Relaxed surfaces of V6C5 (P3112)

Miller indices refer to the conventional cell with roughly a = 5.1 Å, c = 14.4 Å. A slab's termination, or an adsorbate's site, needn't be the most stable one. Unless it was free, the lattice is the bulk crystal's, which may come from another functional.

A (2-1-14) slab (60 C and 72 V atoms), relaxed in r2SCAN:
132
Lattice="8.8037 0 0 0 17.5451 0 0 0 21.1002" pbc="T T F"
C 2.39 3.365 7.345
C 5.417 3.366 7.337
C 8.303 6.304 7.339
C 5.414 9.223 7.346
C 2.506 15.068 7.349
C 8.297 15.07 7.335
C 5.366 0.402 7.36
C 2.461 0.461 7.417
C 8.314 0.507 7.371
C 2.455 6.298 7.408
C 5.351 6.299 7.411
C 2.388 9.224 7.352
C 8.34 12.103 7.359
C 2.444 12.161 7.413
C 5.392 12.209 7.373
V 3.915 1.96 7.527
V 6.734 10.77 7.541
V 0.989 13.653 7.521
V 6.963 16.617 7.545
V 1.108 1.806 7.58
V 6.684 1.822 7.568
V 3.904 4.81 7.606
V 1.082 4.911 7.552
V 6.731 4.914 7.551
V 1.112 7.686 7.569
V 6.698 7.682 7.574
V 3.902 7.784 7.582
V 3.913 10.607 7.572
V 1.082 10.826 7.596
V 3.788 13.519 7.58
V 7.025 13.528 7.573
V 0.985 16.454 7.575
V 3.821 16.666 7.599
V 8.311 0.49 9.415
V 8.307 6.29 9.369
V 5.39 12.183 9.409
C 0.968 1.903 9.509
C 6.832 1.901 9.498
V 2.363 3.391 9.508
V 5.449 3.389 9.507
C 0.965 4.83 9.515
C 3.904 4.815 9.507
C 6.846 4.826 9.516
C 0.973 7.739 9.514
C 6.832 7.744 9.501
V 2.38 9.246 9.499
V 5.455 9.304 9.534
C 0.984 10.687 9.511
C 3.929 10.666 9.523
C 6.843 10.676 9.513
V 8.232 12.038 9.544
C 3.924 13.592 9.525
C 6.88 13.598 9.497
V 2.515 15.087 9.505
V 8.245 15.155 9.538
C 0.972 16.512 9.524
C 3.91 16.536 9.516
C 6.858 16.525 9.52
V 5.468 0.348 9.55
V 2.345 0.389 9.598
V 5.451 6.241 9.575
V 2.364 6.255 9.58
V 8.312 9.159 9.622
V 2.556 12.092 9.601
V 5.384 15.018 9.633
V 8.307 3.382 9.665
V 3.906 4.796 11.435
V 1.049 1.937 11.526
V 6.766 1.923 11.521
V 1.066 7.829 11.55
V 6.747 7.789 11.503
V 0.982 10.705 11.468
V 6.957 13.631 11.499
V 3.911 16.563 11.479
C 2.43 0.434 11.599
C 5.375 0.438 11.587
C 5.367 3.348 11.585
C 2.444 3.352 11.585
C 8.306 3.362 11.594
V 1.047 4.789 11.593
V 6.765 4.786 11.592
C 2.43 6.277 11.602
C 5.37 6.275 11.591
C 2.456 9.198 11.581
C 5.374 9.211 11.577
C 8.312 9.186 11.584
V 3.843 10.568 11.563
V 6.917 10.636 11.595
C 2.478 12.124 11.603
C 8.326 12.131 11.575
V 3.83 13.685 11.556
C 2.441 15.047 11.587
C 5.386 15.036 11.59
C 8.331 15.056 11.577
V 1.053 16.419 11.566
V 6.782 16.477 11.601
V 3.905 1.887 11.731
V 3.909 7.688 11.685
V 0.988 13.539 11.691
V 8.304 0.394 13.518
V 2.296 0.496 13.526
V 5.514 0.491 13.531
V 2.33 3.264 13.55
V 5.484 3.266 13.548
V 8.305 3.368 13.495
V 2.282 6.356 13.532
V 5.51 6.371 13.52
V 8.222 9.056 13.501
V 5.386 9.269 13.526
V 2.624 12.194 13.527
V 8.19 12.204 13.52
V 5.484 14.897 13.505
V 8.315 15.116 13.528
V 8.317 6.217 13.573
V 2.561 9.106 13.555
V 5.391 12.069 13.579
V 2.332 14.952 13.559
C 0.95 1.879 13.69
C 6.857 1.879 13.693
C 3.912 7.671 13.729
C 6.863 7.717 13.683
C 0.964 7.776 13.74
C 0.99 13.514 13.727
C 3.938 13.62 13.741
C 6.846 13.562 13.687
C 6.79 16.499 13.749
C 3.901 1.874 13.761
C 1.015 4.812 13.763
C 6.791 4.813 13.755
C 3.895 10.653 13.766
C 6.907 10.655 13.751
C 1.013 16.499 13.755

A (2-1-14) slab with H added as an adsorbate (60 C, 1 H and 72 V atoms), relaxed in r2SCAN with the first 66 atoms held:
133
Lattice="8.8037 0 0 0 17.5451 0 0 0 21.1002" pbc="T T F"
C 5.366 0.402 6.11
C 8.314 0.507 6.121
C 2.39 3.365 6.095
C 5.417 3.366 6.087
C 8.303 6.304 6.089
C 2.388 9.224 6.102
C 5.414 9.223 6.096
C 8.34 12.103 6.109
C 5.392 12.209 6.123
C 2.506 15.068 6.099
C 8.297 15.07 6.085
C 2.461 0.461 6.167
C 2.455 6.298 6.158
C 5.351 6.299 6.161
C 2.444 12.161 6.163
V 1.108 1.806 6.33
V 6.684 1.822 6.318
V 3.915 1.96 6.277
V 1.082 4.911 6.302
V 6.731 4.914 6.301
V 1.112 7.686 6.319
V 6.698 7.682 6.324
V 3.902 7.784 6.332
V 3.913 10.607 6.322
V 1.082 10.826 6.346
V 6.734 10.77 6.291
V 3.788 13.519 6.33
V 7.025 13.528 6.323
V 0.989 13.653 6.271
V 0.985 16.454 6.325
V 6.963 16.617 6.295
V 3.821 16.666 6.349
V 3.904 4.81 6.356
V 8.307 6.29 8.119
V 8.311 0.49 8.165
C 6.832 1.901 8.248
V 2.38 9.246 8.249
V 5.39 12.183 8.159
C 6.88 13.598 8.247
V 5.468 0.348 8.3
V 2.345 0.389 8.348
C 0.968 1.903 8.259
V 2.363 3.391 8.258
V 5.449 3.389 8.257
C 0.965 4.83 8.265
C 3.904 4.815 8.257
C 6.846 4.826 8.266
V 5.451 6.241 8.325
V 2.364 6.255 8.33
C 0.973 7.739 8.264
C 6.832 7.744 8.251
V 5.455 9.304 8.284
C 0.984 10.687 8.261
C 3.929 10.666 8.273
C 6.843 10.676 8.263
V 8.232 12.038 8.294
C 3.924 13.592 8.275
V 2.515 15.087 8.255
V 8.245 15.155 8.288
C 0.972 16.512 8.274
C 3.91 16.536 8.266
C 6.858 16.525 8.27
V 8.307 3.382 8.415
V 8.312 9.159 8.372
V 2.556 12.092 8.351
V 5.384 15.018 8.383
V 3.906 4.798 10.185
V 0.982 10.705 10.218
V 6.958 13.631 10.249
V 3.911 16.563 10.227
C 2.428 0.435 10.35
C 5.375 0.439 10.338
V 1.053 1.94 10.276
V 6.762 1.926 10.271
C 5.367 3.348 10.334
C 2.443 3.352 10.332
C 8.307 3.361 10.344
V 1.044 4.789 10.337
V 6.766 4.786 10.337
C 5.373 6.276 10.34
V 1.067 7.828 10.303
V 6.745 7.789 10.253
C 2.457 9.197 10.332
C 5.373 9.211 10.327
C 8.312 9.184 10.336
V 3.843 10.568 10.313
V 6.916 10.636 10.345
C 8.326 12.131 10.327
V 3.83 13.686 10.307
C 2.441 15.048 10.338
C 5.387 15.037 10.34
C 8.331 15.057 10.329
V 1.054 16.419 10.315
C 2.43 6.277 10.351
V 3.91 7.69 10.43
C 2.477 12.125 10.353
V 0.989 13.539 10.444
V 6.782 16.478 10.351
V 3.905 1.88 10.471
V 8.307 3.362 12.241
V 8.304 0.396 12.285
V 2.292 0.507 12.277
V 5.516 0.498 12.282
V 2.355 3.287 12.295
V 5.461 3.285 12.294
V 8.318 6.212 12.324
V 2.296 6.341 12.281
V 5.504 6.361 12.268
V 8.221 9.047 12.254
V 2.562 9.101 12.305
V 5.388 9.269 12.275
V 5.391 12.07 12.328
V 2.623 12.193 12.277
V 8.189 12.203 12.271
V 5.485 14.897 12.255
V 2.331 14.953 12.311
V 8.315 15.116 12.279
C 0.95 1.88 12.438
C 6.853 1.881 12.441
H 3.864 4.726 12.402
C 6.86 7.713 12.432
C 6.846 13.562 12.436
C 3.902 1.856 12.503
C 1.004 4.814 12.505
C 6.802 4.815 12.499
C 3.913 7.677 12.472
C 0.967 7.773 12.492
C 3.894 10.652 12.516
C 6.907 10.653 12.502
C 0.99 13.513 12.48
C 3.938 13.62 12.49
C 1.013 16.502 12.508
C 6.791 16.501 12.501

A (2-1-14) slab with OH added as an adsorbate (60 C, 1 H, 1 O and 72 V atoms), relaxed in r2SCAN with the first 66 atoms held:
134
Lattice="8.8037 0 0 0 17.5451 0 0 0 21.1002" pbc="T T F"
C 5.366 0.402 6.11
C 8.314 0.507 6.121
C 2.39 3.365 6.095
C 5.417 3.366 6.087
C 8.303 6.304 6.089
C 2.388 9.224 6.102
C 5.414 9.223 6.096
C 8.34 12.103 6.109
C 5.392 12.209 6.123
C 2.506 15.068 6.099
C 8.297 15.07 6.085
C 2.461 0.461 6.167
C 2.455 6.298 6.158
C 5.351 6.299 6.161
C 2.444 12.161 6.163
V 1.108 1.806 6.33
V 6.684 1.822 6.318
V 3.915 1.96 6.277
V 1.082 4.911 6.302
V 6.731 4.914 6.301
V 1.112 7.686 6.319
V 6.698 7.682 6.324
V 3.902 7.784 6.332
V 3.913 10.607 6.322
V 1.082 10.826 6.346
V 6.734 10.77 6.291
V 3.788 13.519 6.33
V 7.025 13.528 6.323
V 0.989 13.653 6.271
V 0.985 16.454 6.325
V 6.963 16.617 6.295
V 3.821 16.666 6.349
V 3.904 4.81 6.356
V 8.307 6.29 8.119
V 8.311 0.49 8.165
C 6.832 1.901 8.248
V 2.38 9.246 8.249
V 5.39 12.183 8.159
C 6.88 13.598 8.247
V 5.468 0.348 8.3
V 2.345 0.389 8.348
C 0.968 1.903 8.259
V 2.363 3.391 8.258
V 5.449 3.389 8.257
C 0.965 4.83 8.265
C 3.904 4.815 8.257
C 6.846 4.826 8.266
V 5.451 6.241 8.325
V 2.364 6.255 8.33
C 0.973 7.739 8.264
C 6.832 7.744 8.251
V 5.455 9.304 8.284
C 0.984 10.687 8.261
C 3.929 10.666 8.273
C 6.843 10.676 8.263
V 8.232 12.038 8.294
C 3.924 13.592 8.275
V 2.515 15.087 8.255
V 8.245 15.155 8.288
C 0.972 16.512 8.274
C 3.91 16.536 8.266
C 6.858 16.525 8.27
V 8.307 3.382 8.415
V 8.312 9.159 8.372
V 2.556 12.092 8.351
V 5.384 15.018 8.383
V 3.906 4.794 10.146
V 0.983 10.705 10.216
V 3.911 16.562 10.226
C 2.426 0.435 10.347
C 5.376 0.439 10.335
V 1.053 1.939 10.275
V 6.758 1.925 10.271
C 8.305 3.362 10.344
V 1.053 4.782 10.347
V 6.756 4.779 10.343
C 5.371 6.272 10.349
V 1.071 7.826 10.301
V 6.743 7.79 10.253
C 2.459 9.195 10.334
C 5.373 9.211 10.327
C 8.313 9.184 10.336
V 3.842 10.569 10.312
V 6.917 10.636 10.345
C 8.327 12.131 10.327
V 6.958 13.631 10.25
V 3.83 13.687 10.307
C 2.441 15.048 10.337
C 5.388 15.038 10.339
C 8.332 15.057 10.328
V 1.053 16.417 10.312
V 6.784 16.478 10.348
C 2.449 3.355 10.353
C 5.359 3.35 10.353
C 2.433 6.271 10.366
V 3.912 7.682 10.44
C 2.478 12.125 10.354
V 0.989 13.54 10.444
V 3.903 1.882 10.483
V 8.302 3.369 12.239
V 8.302 0.402 12.308
V 2.283 0.503 12.271
V 5.52 0.496 12.277
V 2.368 3.297 12.332
V 5.437 3.297 12.329
V 8.326 6.216 12.318
V 2.285 6.34 12.305
V 5.524 6.367 12.282
V 8.224 9.049 12.251
V 2.558 9.106 12.304
V 5.385 9.275 12.274
V 5.394 12.07 12.33
V 2.625 12.195 12.277
V 8.192 12.203 12.271
V 5.485 14.898 12.254
V 2.332 14.954 12.31
V 8.315 15.115 12.279
C 0.96 1.891 12.448
C 6.857 7.714 12.429
C 6.847 13.562 12.437
C 3.901 1.785 12.496
C 6.838 1.894 12.453
C 0.974 4.815 12.505
C 6.821 4.82 12.494
C 3.917 7.695 12.471
C 0.972 7.766 12.494
C 3.895 10.658 12.515
C 6.912 10.653 12.504
C 0.991 13.515 12.48
C 3.939 13.622 12.49
C 1.005 16.503 12.512
C 6.797 16.503 12.505
O 3.856 4.6 13.244
H 3.845 4.587 14.207

A (2-1-14) slab with OH added as an adsorbate (60 C, 1 H, 1 O and 72 V atoms), relaxed in r2SCAN with the first 66 atoms held:
134
Lattice="8.8037 0 0 0 17.5451 0 0 0 21.1002" pbc="T T F"
C 5.366 0.402 6.11
C 8.314 0.507 6.121
C 2.39 3.365 6.095
C 5.417 3.366 6.087
C 8.303 6.304 6.089
C 2.388 9.224 6.102
C 5.414 9.223 6.096
C 8.34 12.103 6.109
C 5.392 12.209 6.123
C 2.506 15.068 6.099
C 8.297 15.07 6.085
C 2.461 0.461 6.167
C 2.455 6.298 6.158
C 5.351 6.299 6.161
C 2.444 12.161 6.163
V 1.108 1.806 6.33
V 6.684 1.822 6.318
V 3.915 1.96 6.277
V 1.082 4.911 6.302
V 6.731 4.914 6.301
V 1.112 7.686 6.319
V 6.698 7.682 6.324
V 3.902 7.784 6.332
V 3.913 10.607 6.322
V 1.082 10.826 6.346
V 6.734 10.77 6.291
V 3.788 13.519 6.33
V 7.025 13.528 6.323
V 0.989 13.653 6.271
V 0.985 16.454 6.325
V 6.963 16.617 6.295
V 3.821 16.666 6.349
V 3.904 4.81 6.356
V 8.307 6.29 8.119
V 8.311 0.49 8.165
C 6.832 1.901 8.248
V 2.38 9.246 8.249
V 5.39 12.183 8.159
C 6.88 13.598 8.247
V 5.468 0.348 8.3
V 2.345 0.389 8.348
C 0.968 1.903 8.259
V 2.363 3.391 8.258
V 5.449 3.389 8.257
C 0.965 4.83 8.265
C 3.904 4.815 8.257
C 6.846 4.826 8.266
V 5.451 6.241 8.325
V 2.364 6.255 8.33
C 0.973 7.739 8.264
C 6.832 7.744 8.251
V 5.455 9.304 8.284
C 0.984 10.687 8.261
C 3.929 10.666 8.273
C 6.843 10.676 8.263
V 8.232 12.038 8.294
C 3.924 13.592 8.275
V 2.515 15.087 8.255
V 8.245 15.155 8.288
C 0.972 16.512 8.274
C 3.91 16.536 8.266
C 6.858 16.525 8.27
V 8.307 3.382 8.415
V 8.312 9.159 8.372
V 2.556 12.092 8.351
V 5.384 15.018 8.383
V 3.905 4.798 10.185
V 0.985 10.709 10.217
V 6.961 13.633 10.248
V 3.914 16.572 10.18
C 5.371 0.435 10.349
V 1.05 1.933 10.278
V 6.761 1.918 10.274
C 2.441 3.349 10.335
C 5.366 3.347 10.335
C 8.305 3.357 10.345
V 1.043 4.787 10.342
V 6.769 4.786 10.34
C 5.371 6.275 10.342
V 1.066 7.828 10.3
V 6.748 7.789 10.253
C 2.457 9.198 10.332
C 5.374 9.21 10.327
C 8.313 9.188 10.334
V 3.844 10.568 10.314
V 6.917 10.638 10.346
C 8.329 12.135 10.33
V 3.829 13.689 10.305
C 5.383 15.037 10.346
C 8.334 15.059 10.325
V 1.056 16.414 10.316
C 2.432 0.429 10.361
C 2.429 6.276 10.354
V 3.909 7.688 10.435
C 2.479 12.129 10.354
V 0.992 13.544 10.448
C 2.45 15.056 10.359
V 6.773 16.475 10.356
V 3.902 1.886 10.488
V 8.303 3.358 12.249
V 8.299 0.399 12.263
V 2.311 0.457 12.296
V 5.49 0.477 12.302
V 2.318 3.255 12.298
V 5.486 3.273 12.295
V 8.316 6.218 12.319
V 2.281 6.352 12.283
V 5.512 6.368 12.271
V 2.563 9.104 12.305
V 8.226 9.056 12.251
V 5.389 9.266 12.275
V 5.391 12.056 12.33
V 2.618 12.2 12.278
V 8.191 12.214 12.276
V 5.483 14.881 12.263
V 2.361 14.99 12.344
V 8.321 15.118 12.272
C 0.955 1.866 12.448
C 6.84 1.871 12.447
C 6.864 7.717 12.431
C 6.836 13.558 12.436
C 3.903 1.944 12.499
C 1.011 4.809 12.515
C 6.797 4.812 12.509
C 3.913 7.667 12.478
C 0.966 7.773 12.49
C 3.893 10.647 12.517
C 6.913 10.654 12.504
C 1.003 13.53 12.484
C 3.948 13.584 12.483
C 0.948 16.503 12.481
C 6.803 16.492 12.49
O 3.733 16.592 13.213
H 3.721 16.601 14.176

A (2-1-14) slab with OH added as an adsorbate (60 C, 1 H, 1 O and 72 V atoms), relaxed in r2SCAN with the first 66 atoms held:
134
Lattice="8.8037 0 0 0 17.5451 0 0 0 21.1002" pbc="T T F"
C 5.366 0.402 6.11
C 8.314 0.507 6.121
C 2.39 3.365 6.095
C 5.417 3.366 6.087
C 8.303 6.304 6.089
C 2.388 9.224 6.102
C 5.414 9.223 6.096
C 8.34 12.103 6.109
C 5.392 12.209 6.123
C 2.506 15.068 6.099
C 8.297 15.07 6.085
C 2.461 0.461 6.167
C 2.455 6.298 6.158
C 5.351 6.299 6.161
C 2.444 12.161 6.163
V 1.108 1.806 6.33
V 6.684 1.822 6.318
V 3.915 1.96 6.277
V 1.082 4.911 6.302
V 6.731 4.914 6.301
V 1.112 7.686 6.319
V 6.698 7.682 6.324
V 3.902 7.784 6.332
V 3.913 10.607 6.322
V 1.082 10.826 6.346
V 6.734 10.77 6.291
V 3.788 13.519 6.33
V 7.025 13.528 6.323
V 0.989 13.653 6.271
V 0.985 16.454 6.325
V 6.963 16.617 6.295
V 3.821 16.666 6.349
V 3.904 4.81 6.356
V 8.307 6.29 8.119
V 8.311 0.49 8.165
C 6.832 1.901 8.248
V 2.38 9.246 8.249
V 5.39 12.183 8.159
C 6.88 13.598 8.247
V 5.468 0.348 8.3
V 2.345 0.389 8.348
C 0.968 1.903 8.259
V 2.363 3.391 8.258
V 5.449 3.389 8.257
C 0.965 4.83 8.265
C 3.904 4.815 8.257
C 6.846 4.826 8.266
V 5.451 6.241 8.325
V 2.364 6.255 8.33
C 0.973 7.739 8.264
C 6.832 7.744 8.251
V 5.455 9.304 8.284
C 0.984 10.687 8.261
C 3.929 10.666 8.273
C 6.843 10.676 8.263
V 8.232 12.038 8.294
C 3.924 13.592 8.275
V 2.515 15.087 8.255
V 8.245 15.155 8.288
C 0.972 16.512 8.274
C 3.91 16.536 8.266
C 6.858 16.525 8.27
V 8.307 3.382 8.415
V 8.312 9.159 8.372
V 2.556 12.092 8.351
V 5.384 15.018 8.383
V 3.903 4.8 10.186
V 6.743 7.782 10.245
V 0.983 10.709 10.206
V 6.955 13.636 10.247
V 3.911 16.559 10.228
C 5.372 0.438 10.336
V 1.05 1.937 10.276
V 6.763 1.923 10.27
C 5.364 3.348 10.335
C 2.443 3.354 10.337
C 8.306 3.363 10.344
V 1.048 4.794 10.347
V 6.763 4.787 10.344
C 5.365 6.276 10.345
V 1.077 7.84 10.303
C 5.375 9.205 10.314
C 8.313 9.181 10.327
V 3.844 10.556 10.307
V 6.924 10.637 10.338
C 8.326 12.135 10.319
V 3.822 13.674 10.311
C 2.442 15.038 10.343
C 5.382 15.035 10.341
C 8.334 15.058 10.327
V 1.059 16.413 10.317
C 2.43 0.432 10.35
C 2.43 6.284 10.357
V 3.907 7.695 10.447
C 2.452 9.208 10.357
C 2.476 12.114 10.374
V 6.779 16.479 10.35
V 3.903 1.886 10.481
V 0.996 13.532 10.455
V 8.305 3.363 12.245
V 8.211 9.029 12.233
V 8.303 0.395 12.272
V 2.295 0.494 12.277
V 5.51 0.494 12.281
V 2.33 3.265 12.302
V 5.479 3.265 12.298
V 8.317 6.203 12.33
V 2.283 6.382 12.29
V 5.503 6.374 12.276
V 5.409 9.266 12.257
V 2.617 12.113 12.343
V 5.42 12.08 12.303
V 8.184 12.231 12.255
V 2.328 14.92 12.32
V 5.47 14.895 12.257
V 8.311 15.125 12.276
C 0.95 1.878 12.439
C 6.856 1.878 12.443
C 6.867 7.7 12.427
V 2.535 9.179 12.386
C 4.037 10.663 12.404
C 6.847 13.578 12.427
C 3.902 1.873 12.512
C 1.02 4.813 12.515
C 6.788 4.812 12.508
C 3.903 7.695 12.487
C 0.948 7.767 12.493
C 6.937 10.654 12.499
C 0.972 13.519 12.487
C 3.93 13.595 12.502
C 1.016 16.497 12.504
C 6.785 16.498 12.498
O 1.925 10.65 13.661
H 1.026 10.665 14.005
